Relaxed structures: Pm-3m VRh3(100) on P42/nmc ZrO2(001)

1 cell of VRh3(100) on 1 of ZrO2(001), with [001] along [100]; the film is strained by −4.6% and −4.6% in the plane and +4.1% along its normal. The learned potential PET-MAD placed the film on the substrate, for up to three pairs of terminations. DFT then relaxed up to 6 Å on each side of the interface, with the rest of the substrate held and the rest of the film rigid, and the same atoms of each slab alone.

The strained slab of Pm-3m VRh3(100) alone (12 Rh and 4 V atoms), relaxed in r2SCAN+rVV10:
16
Lattice="3.5958 0 0 0 3.5958 0 0 0 26.88" pbc="T T F"
Rh 1.725 0.526 6.64
V 3.532 2.321 6.744
Rh 3.527 0.525 8.601
Rh 1.729 2.323 8.601
Rh 1.729 0.525 10.572
V 3.527 2.323 10.591
Rh 3.527 0.525 12.522
Rh 1.729 2.323 12.522
Rh 1.729 0.525 14.484
V 3.527 2.323 14.484
Rh 3.527 0.525 16.411
Rh 1.73 2.324 16.409
Rh 1.727 0.526 18.357
V 3.526 2.323 18.428
Rh 3.528 0.527 20.243
Rh 1.73 2.324 20.244

The interface (14 O, 12 Rh, 4 V and 7 Zr atoms), relaxed in r2SCAN+rVV10:
37
Lattice="3.5958 0 0 0 3.5958 0 0 0 48" pbc="T T F"
O 1.779 0.008 7.387
Zr 1.781 1.804 8.335
O 3.58 1.808 9.272
O 1.781 0.009 10.004
Zr 3.577 0.001 10.975
O 3.589 1.799 11.98
O 1.796 0 12.585
Zr 1.798 1.798 13.594
O 0 1.798 14.635
O 1.798 0 15.154
Zr 0 0 16.195
O 0 1.798 17.236
O 1.798 0 17.754
Zr 1.798 1.798 18.795
O 0 1.811 19.815
O 1.791 0.021 20.401
Zr 3.591 0.051 21.409
O 3.581 1.844 22.396
O 1.773 0.046 23.086
Zr 1.732 1.844 24.029
O 3.531 1.839 24.939
Rh 3.011 1.827 26.917
Rh 1.232 0.029 26.977
V 3.026 0.028 28.746
Rh 1.265 1.827 28.877
Rh 1.234 0.029 30.816
Rh 3.033 1.827 30.831
V 3.027 0.029 32.76
Rh 1.229 1.827 32.76
Rh 1.229 0.029 34.722
Rh 3.028 1.826 34.722
V 3.03 0.029 36.608
Rh 1.227 1.826 36.68
Rh 1.226 0.029 38.635
Rh 3.025 1.826 38.635
V 3.032 0.028 40.481
Rh 1.222 1.828 40.609

The strained slab of Pm-3m VRh3(100) alone (12 Rh and 4 V atoms), relaxed in r2SCAN+rVV10:
16
Lattice="3.5958 0 0 0 3.5958 0 0 0 26.88" pbc="T T F"
Rh 1.254 0.025 6.599
Rh 3.052 1.822 6.599
V 3.052 0.025 8.364
Rh 1.255 1.822 8.528
Rh 1.255 0.025 10.453
Rh 3.053 1.823 10.453
V 3.053 0.025 12.395
Rh 1.255 1.822 12.396
Rh 1.255 0.025 14.358
Rh 3.053 1.822 14.358
V 3.055 0.025 16.244
Rh 1.252 1.822 16.316
Rh 1.251 0.024 18.271
Rh 3.05 1.821 18.271
V 3.058 0.024 20.116
Rh 1.248 1.823 20.245
